Relaxed surfaces of Ti8AlC4 (I4/m)

Miller indices refer to the conventional cell with roughly a = 10.6 Å, c = 3.1 Å. A slab's termination, or an adsorbate's site, needn't be the most stable one. Unless it was free, the lattice is the bulk crystal's, which may come from another functional.

A (100) slab (4 Al, 16 C and 32 Ti atoms), relaxed in r2SCAN:
52
Lattice="3.1138 0 0 0 21.18 0 0 0 25.29" pbc="T T F"
Ti 0 14.185 7.745
Al 0 0.21 7.852
Ti 0 3.463 7.885
Ti 1.557 16.384 8.684
C 0 17.777 8.735
Ti 1.557 5.865 8.796
C 0 7.274 8.831
Ti 1.557 19.224 8.81
Ti 1.557 8.676 9.008
C 1.557 14.262 9.072
C 1.557 3.796 9.197
Ti 1.557 12.152 9.367
Ti 1.557 1.739 9.514
Ti 0 14.365 10.532
Ti 0 3.869 10.681
C 0 12.258 10.759
C 0 1.754 10.937
Ti 0 17.88 10.882
C 1.557 19.311 10.887
Ti 0 20.782 10.902
Ti 0 7.231 11.024
C 1.557 8.671 11.043
Ti 0 10.136 11.028
Ti 1.557 12.436 12.175
Ti 1.557 1.771 12.312
Al 1.557 15.861 12.536
Al 1.557 5.319 12.754
Ti 1.557 19.409 12.978
Ti 1.557 8.744 13.115
C 1.557 12.509 14.247
Ti 0 11.044 14.262
Ti 0 13.949 14.266
Ti 0 0.398 14.388
C 1.557 1.869 14.403
Ti 0 3.3 14.408
C 0 19.426 14.353
C 0 8.922 14.531
Ti 0 17.311 14.609
Ti 0 6.815 14.758
Ti 1.557 19.441 15.776
Ti 1.557 9.028 15.923
C 1.557 17.384 16.093
C 1.557 6.918 16.219
Ti 1.557 12.504 16.282
Ti 1.557 1.956 16.48
C 0 13.906 16.459
Ti 1.557 15.315 16.494
C 0 3.403 16.555
Ti 1.557 4.796 16.606
Ti 0 17.717 17.405
Al 0 20.97 17.438
Ti 0 6.995 17.545

A (100) slab (2 Al, 8 C and 16 Ti atoms), relaxed in r2SCAN with the first 11 atoms held:
26
Lattice="3.1138 0 0 0 10.59 0 0 0 24.8483" pbc="T T F"
Ti 0 3.725 10.647
C 0 1.639 10.776
C 1.557 8.721 11.006
Ti 0 10.148 10.968
Ti 0 7.293 11.075
Ti 1.557 1.677 12.203
Al 1.557 5.295 12.645
Ti 1.557 8.913 13.087
Ti 0 3.297 14.215
Ti 0 0.442 14.322
C 1.557 1.869 14.284
Al 0 0.055 7.781
Ti 0 3.402 7.839
Ti 1.557 5.776 8.874
C 0 7.143 8.889
Ti 1.557 8.579 8.926
C 1.557 3.697 9.158
Ti 1.557 1.626 9.392
C 0 8.916 14.515
Ti 0 6.817 14.654
Ti 1.557 8.98 15.916
C 1.557 6.871 16.105
Ti 1.557 1.936 16.305
C 0 3.336 16.406
Ti 1.557 4.756 16.419
Ti 0 6.926 17.446

A (310) slab (4 Al, 16 C and 32 Ti atoms), relaxed in r2SCAN:
52
Lattice="3.1138 0 0 1.5569 16.7443 0 0 0 28.3183" pbc="T T F"
Ti 1.557 13.156 7.35
Ti 3.114 10.927 8.18
Ti 1.557 5.557 8.546
C 3.114 6.9 8.605
C 3.114 12.934 8.68
Ti 1.557 8.289 9.08
Ti 3.114 15.019 9.067
C 1.557 16.361 9.408
C 1.557 10.406 9.501
Al 3.114 3.398 9.607
Ti 1.557 0.975 9.891
Ti 1.557 12.48 10.057
Ti 3.114 6.556 10.771
Ti 3.114 10.044 10.882
Ti 1.557 15.811 11.506
Ti 1.557 4.276 11.735
C 1.557 0.451 11.893
C 1.557 6.252 12.223
Ti 3.114 1.846 12.293
Al 3.114 13.383 12.363
Ti 1.557 8.271 12.582
C 3.114 9.636 12.949
C 3.114 3.823 13.078
Ti 1.557 11.009 13.322
Ti 3.114 5.868 13.593
Ti 1.557 0.023 13.942
Ti 1.557 3.326 14.376
Ti 1.557 14.226 14.725
Ti 3.114 9.084 14.997
C 1.557 16.27 15.24
C 1.557 10.457 15.37
Ti 3.114 11.823 15.737
Ti 3.114 1.503 16.025
Al 1.557 6.71 15.956
C 3.114 13.841 16.095
C 1.557 2.898 16.425
Ti 3.114 15.818 16.584
Ti 3.114 4.282 16.813
Ti 1.557 10.049 17.436
Ti 1.557 13.537 17.547
Ti 3.114 7.613 18.261
Ti 1.557 2.374 18.428
Al 1.557 16.695 18.711
C 3.114 9.687 18.817
C 3.114 3.732 18.91
Ti 3.114 11.804 19.238
Ti 1.557 5.075 19.251
C 1.557 7.159 19.639
C 1.557 13.193 19.713
Ti 3.114 14.536 19.772
Ti 1.557 9.166 20.138
Ti 3.114 6.937 20.968

A (130) slab (4 Al, 16 C and 32 Ti atoms), relaxed in r2SCAN with the first 19 atoms held:
52
Lattice="3.1138 0 0 1.5569 16.7443 0 0 0 27.9236" pbc="T T F"
Ti 1.557 5.973 11.704
Al 0 0 11.926
Ti 3.114 10.772 12.149
C 1.557 4.059 12.543
C 1.557 9.43 12.637
Ti 1.557 13.173 12.651
Ti 3.114 8.097 13.154
Ti 1.557 2.121 13.326
Ti 3.114 4.576 13.876
Ti 3.114 15.345 14.048
Ti 1.557 10.269 14.55
C 1.557 14.012 14.565
C 3.114 2.638 14.659
Ti 3.114 12.67 15.052
Al 1.557 6.698 15.275
Ti 3.114 0.725 15.498
C 3.114 10.757 15.892
Ti 1.557 3.126 16
C 3.114 16.128 15.986
Ti 3.114 1.64 7.251
C 1.557 0.311 7.645
Ti 3.114 13.214 7.927
Ti 1.557 15.724 7.995
Ti 1.557 3.675 8.428
Al 3.114 10.144 8.975
C 3.114 2.47 9.138
C 1.557 13.973 9.073
Ti 3.114 6.296 9.399
Ti 1.557 1.144 9.692
C 1.557 5.02 9.881
Ti 1.557 12.151 10.046
Ti 3.114 14.6 10.42
Ti 1.557 8.62 10.729
Ti 3.114 3.674 10.95
C 3.114 7.298 11.208
C 3.114 12.723 11.355
Ti 1.557 14.795 16.467
Ti 3.114 8.832 16.752
Ti 1.557 11.295 17.224
Ti 3.114 5.349 17.423
Ti 1.557 0.137 17.917
C 1.557 3.993 17.897
C 1.557 9.362 18.132
Ti 3.114 2.628 18.434
Al 3.114 13.433 18.462
Ti 1.557 7.429 19.053
C 3.114 0.662 19.265
Ti 3.114 10.05 19.28
C 3.114 6.087 19.49
Ti 1.557 4.705 19.801
Ti 1.557 15.465 19.92
Ti 1.557 1.164 20.483

A (110) slab (4 Al, 16 C and 32 Ti atoms), relaxed in r2SCAN:
52
Lattice="3.1138 0 0 0 14.9765 0 0 0 29.6765" pbc="T T F"
Ti 1.557 2.256 7.705
Al 0 14.952 7.757
Ti 0 9.591 7.947
C 0 3.381 8.429
C 1.557 10.804 8.4
Ti 0 12.029 9.263
Ti 1.557 4.388 9.47
Ti 0 7.163 9.919
Ti 1.557 14.525 9.956
Ti 0 2.056 10.203
Ti 1.557 9.659 10.291
C 1.557 6.062 10.801
C 0 13.466 10.928
C 1.557 1.092 11.328
C 0 8.611 11.356
Ti 0 5.042 11.828
Ti 1.557 12.398 11.778
Ti 0 0.093 12.333
Ti 1.557 7.579 12.314
Ti 1.557 2.703 12.649
Ti 0 10.088 12.798
C 0 3.819 13.547
C 1.557 11.292 13.55
Ti 0 12.447 14.432
Ti 1.557 4.943 14.453
Al 0 7.497 14.807
Al 1.557 14.967 14.87
Ti 0 2.545 15.223
Ti 1.557 10.017 15.244
C 1.557 3.67 16.13
C 0 11.172 16.126
Ti 1.557 12.377 16.879
Ti 0 4.785 17.028
Ti 1.557 7.395 17.343
Ti 0 14.885 17.363
Ti 1.557 2.446 17.849
Ti 0 10.067 17.899
C 0 6.397 18.348
C 1.557 13.854 18.321
C 1.557 8.998 18.749
C 0 1.426 18.876
Ti 0 12.806 19.385
Ti 1.557 5.433 19.473
Ti 0 7.94 19.721
Ti 1.557 0.325 19.757
Ti 0 3.1 20.207
Ti 1.557 10.435 20.413
C 1.557 4.107 21.247
C 0 11.661 21.276
Ti 1.557 12.874 21.73
Al 1.557 7.512 21.92
Ti 0 5.233 21.971

A (210) slab (5 Al, 20 C and 40 Ti atoms), relaxed in r2SCAN with the first 26 atoms held:
65
Lattice="3.1138 0 0 0 23.68 0 0 0 27.5612" pbc="T T F"
C 1.557 21.246 11.658
Ti 0 2.013 11.926
Ti 0 9.593 12.086
Ti 0 17.246 12.241
C 1.557 3.306 12.53
Ti 1.557 23.169 12.475
Al 1.557 7.104 12.597
C 1.557 10.902 12.663
Ti 1.557 14.719 12.718
Ti 0 20.642 12.952
Ti 0 4.614 13.107
Ti 0 12.195 13.267
C 1.557 16.642 13.535
C 0 14.142 14.026
Ti 1.557 18.589 14.294
Ti 1.557 2.489 14.454
Ti 1.557 10.142 14.609
Ti 0 16.065 14.843
C 0 19.882 14.898
Al 0 0 14.965
C 0 3.798 15.031
Ti 0 7.615 15.086
Ti 1.557 13.538 15.32
Ti 1.557 21.19 15.475
Ti 1.557 5.091 15.635
C 0 9.538 15.903
Ti 0 0.155 7.385
Ti 0 7.699 7.556
C 1.557 1.451 7.763
Ti 1.557 5.373 8.047
Al 1.557 21.683 8.156
Ti 0 2.687 8.507
C 1.557 7.267 8.844
C 0 4.678 9.283
Ti 1.557 9.264 9.479
Ti 1.557 0.648 9.822
Ti 1.557 16.559 9.887
Ti 0 6.627 10.146
C 0 10.497 10.082
C 0 17.879 10.158
Ti 0 21.875 10.401
Al 0 14.21 10.48
Ti 1.557 4.08 10.575
Ti 1.557 19.276 10.702
Ti 1.557 11.743 10.765
C 0 0.094 11.188
C 1.557 7.019 16.345
Ti 0 11.565 16.712
Ti 0 19.045 16.799
Ti 0 3.072 17.019
Al 1.557 16.559 17.089
Ti 1.557 8.876 17.169
Ti 1.557 0.509 17.418
C 1.557 12.88 17.405
C 1.557 20.295 17.476
Ti 0 6.401 17.689
Ti 0 14.2 17.682
Ti 0 21.546 18.056
C 1.557 2.458 18.303
C 0 23.541 18.71
Ti 1.557 4.454 19.114
Ti 0 1.744 19.53
C 0 5.765 19.793
Ti 1.557 7.068 19.9
Ti 1.557 23.101 20

A (110) slab (4 Al, 16 C and 32 Ti atoms), relaxed in r2SCAN with the first 26 atoms held:
52
Lattice="3.1138 0 0 0 14.9765 0 0 0 30.6582" pbc="T T F"
Ti 0 4.618 11.841
Ti 1.557 12.106 11.841
Ti 1.557 7.185 12.119
Ti 0 14.674 12.119
Ti 1.557 2.246 12.466
Ti 0 9.734 12.466
C 0 6.224 13.177
C 1.557 13.713 13.177
C 0 1.264 13.502
C 1.557 8.752 13.502
Ti 1.557 5.243 14.214
Ti 0 12.731 14.214
Ti 1.557 0.303 14.561
Ti 0 7.791 14.561
Ti 0 2.87 14.838
Ti 1.557 10.359 14.838
C 1.557 3.906 15.82
C 0 11.395 15.82
Ti 0 4.965 16.781
Ti 1.557 12.453 16.781
Al 0 0 17.084
Al 1.557 7.488 17.084
Ti 1.557 2.523 17.387
Ti 0 10.011 17.387
C 0 3.582 18.348
C 1.557 11.07 18.348
Ti 0 10.014 7.688
C 1.557 11.235 8.184
Ti 0 12.326 9.193
Ti 1.557 5.24 9.575
Al 0 7.61 9.706
Al 1.557 14.802 9.791
Ti 0 2.396 9.996
Ti 1.557 9.958 9.965
C 1.557 3.523 10.714
C 0 11.111 10.881
Ti 0 12.203 19.188
Ti 1.557 4.534 19.584
Ti 0 7.299 19.573
Ti 1.557 14.645 19.561
Ti 0 2.069 19.833
Ti 1.557 10.002 20.134
C 1.557 6.385 20.67
C 0 13.657 20.654
C 1.557 1.195 21.014
C 0 3.775 21.048
C 0 8.925 21.008
Ti 1.557 12.679 21.58
Ti 0 5.604 21.845
Ti 0 0.214 21.986
Ti 1.557 7.941 21.993
Ti 1.557 2.938 22.073
